Relaxed surfaces of La2GeAsBe2 (P63mc)

Miller indices refer to the conventional cell with roughly a = 4.0 Å, c = 17.6 Å. A slab's termination, or an adsorbate's site, needn't be the most stable one. Unless it was free, the lattice is the bulk crystal's, which may come from another functional.

A (0001) slab (2 As, 4 Be, 2 Ge and 4 La atoms), relaxed in r2SCAN with the first 6 atoms held:
12
Lattice="3.9843 0 0 -1.9921 3.4505 0 0 0 31.3352" pbc="T T F"
Ge 0 2.3 12.326
Be 1.992 1.15 12.384
La 0 0 14.562
Be 1.992 1.15 16.773
As 0 2.3 16.852
La 0 0 19.101
Be 0 2.3 7.83
As 1.992 1.15 7.941
La 0 0 10.139
Ge 1.992 1.15 21.28
Be 0 2.3 21.417
La 0 0 23.435

A (0001) slab (2 As, 4 Be, 2 Ge and 4 La atoms), relaxed in r2SCAN with the first 6 atoms held:
12
Lattice="3.9843 0 0 -1.9921 3.4505 0 0 0 31.2972" pbc="T T F"
La 0 0 12.234
Be 0 2.3 14.445
As 1.992 1.15 14.524
La 0 0 16.773
Be 1.992 1.15 19.009
Ge 0 2.3 18.951
La 0 0 7.876
Ge 1.992 1.15 10.012
Be 0 2.3 9.95
La 0 0 21.186
As 0 2.3 23.388
Be 1.992 1.15 23.488

A (10-14) slab (8 As, 16 Be, 8 Ge and 16 La atoms), relaxed in r2SCAN with the first 24 atoms held:
48
Lattice="3.9843 0 0 0 22.6079 0 0 0 24.8031" pbc="T T F"
Be 1.992 3.969 10.606
Be 0 9.551 10.553
Ge 1.992 15.226 10.571
As 0 20.918 10.601
La 0 6.396 11.025
La 0 17.7 11.025
La 1.992 0.793 11.063
La 1.992 12.097 11.063
Ge 0 3.22 11.482
As 1.992 8.912 11.512
Be 0 14.57 11.517
Be 1.992 20.153 11.464
Be 0 1.862 13.339
Be 1.992 7.445 13.286
Ge 0 13.12 13.303
As 1.992 18.811 13.334
La 1.992 4.289 13.758
La 0 9.991 13.796
La 1.992 15.593 13.758
La 0 21.295 13.796
Ge 1.992 1.113 14.214
As 0 6.805 14.245
Be 0 18.046 14.197
Be 1.992 12.464 14.25
As 1.992 0.402 7.964
Ge 0 17.549 7.964
Be 0 6.153 8.138
Be 1.992 11.978 8.138
La 1.992 19.829 8.215
La 0 14.338 8.265
La 0 2.857 8.369
La 1.992 8.503 8.361
Ge 1.992 5.306 8.677
As 0 11.036 8.771
Be 1.992 16.84 8.856
Be 0 22.415 8.88
Be 0 5.181 15.903
As 0 16.709 16.045
Be 1.992 22.221 15.99
Ge 1.992 10.963 16.096
La 0 2.137 16.478
La 1.992 7.752 16.544
La 0 13.441 16.506
La 1.992 19.228 16.544
Be 0 10.108 16.688
Be 1.992 15.788 16.657
Ge 0 21.51 16.848
As 1.992 4.615 16.867

A (10-13) slab (8 As, 16 Be, 8 Ge and 16 La atoms), relaxed in r2SCAN with the first 19 atoms held:
48
Lattice="3.9843 0 0 1.9921 20.6828 0 0 0 27.8817" pbc="T T F"
La 3.984 8.142 11.692
As 1.992 10.7 11.843
As 3.984 0.071 12.34
La 1.992 2.594 12.47
Ge 3.984 5.055 12.564
Ge 3.984 15.108 13.062
La 1.992 17.62 13.186
Be 3.984 20.11 13.297
Be 1.992 9.481 13.794
La 3.984 12.072 13.964
Be 1.992 14.583 14.087
Be 3.984 3.954 14.585
La 1.992 6.415 14.679
As 3.984 8.974 14.83
As 3.984 19.027 15.328
La 3.984 0.867 15.457
Ge 1.992 3.328 15.552
Ge 1.992 13.381 16.049
La 3.984 15.893 16.173
Be 1.992 13.249 8.126
La 3.984 15.46 8.093
La 1.992 9.869 8.786
Be 3.984 7.509 8.858
As 3.984 12.422 8.887
As 1.992 1.782 9.449
La 3.984 4.271 9.517
Ge 1.992 6.744 9.505
Ge 1.992 16.935 10.022
La 3.984 19.399 10.232
Be 3.984 1.31 10.429
Be 3.984 11.214 10.826
La 1.992 13.811 11.018
Be 3.984 16.327 11.075
Be 1.992 5.614 11.56
Be 1.992 18.42 16.279
Be 3.984 7.598 16.707
La 1.992 10.258 16.973
Be 3.984 12.833 17.097
Be 1.992 2.092 17.509
La 3.984 4.647 17.665
As 1.992 7.105 17.689
As 1.992 17.349 18.284
Ge 3.984 1.499 18.456
La 3.984 19.893 18.456
Be 3.984 16.544 19.015
Ge 3.984 11.663 19.147
La 1.992 14.259 19.155
Be 1.992 11.252 19.809

A (10-12) slab (8 As, 16 Be, 8 Ge and 16 La atoms), relaxed in r2SCAN with the first 24 atoms held:
48
Lattice="3.9843 0 0 0 19.1898 0 0 0 29.5918" pbc="T T F"
Ge 1.992 8.343 12.092
Be 0 17.993 12.113
La 0 5.898 12.382
La 1.992 15.493 12.382
As 1.992 3.386 12.646
Be 0 12.907 12.618
Be 0 2.898 13.691
As 1.992 12.567 13.72
La 1.992 0.422 13.969
La 0 10.017 13.969
Ge 0 17.111 14.238
Be 1.992 7.571 14.259
Ge 0 7.102 15.311
Be 1.992 16.752 15.332
La 1.992 4.657 15.601
La 0 14.252 15.601
Be 1.992 11.666 15.838
As 0 2.145 15.866
Be 1.992 1.657 16.911
As 0 11.326 16.939
La 1.992 8.776 17.189
La 0 18.371 17.189
Be 0 6.33 17.479
Ge 1.992 15.87 17.458
Be 1.992 9.723 8.054
Ge 0 9.502 8.783
La 1.992 6.967 9.26
La 0 16.687 9.263
As 0 4.559 9.527
Be 1.992 14.513 9.635
As 0 13.825 10.53
Be 1.992 4.257 10.571
La 1.992 11.284 10.709
La 0 1.69 10.794
Be 0 8.775 11.009
Ge 1.992 18.422 10.956
Ge 1.992 5.869 18.626
Be 0 15.5 18.581
La 0 3.427 18.716
La 1.992 12.943 18.841
Be 0 10.312 18.988
As 1.992 0.938 19.055
Be 0 0.259 19.908
As 1.992 9.974 20.06
La 0 7.621 20.243
La 1.992 17.216 20.397
Ge 0 14.651 20.786
Be 1.992 14.336 21.495
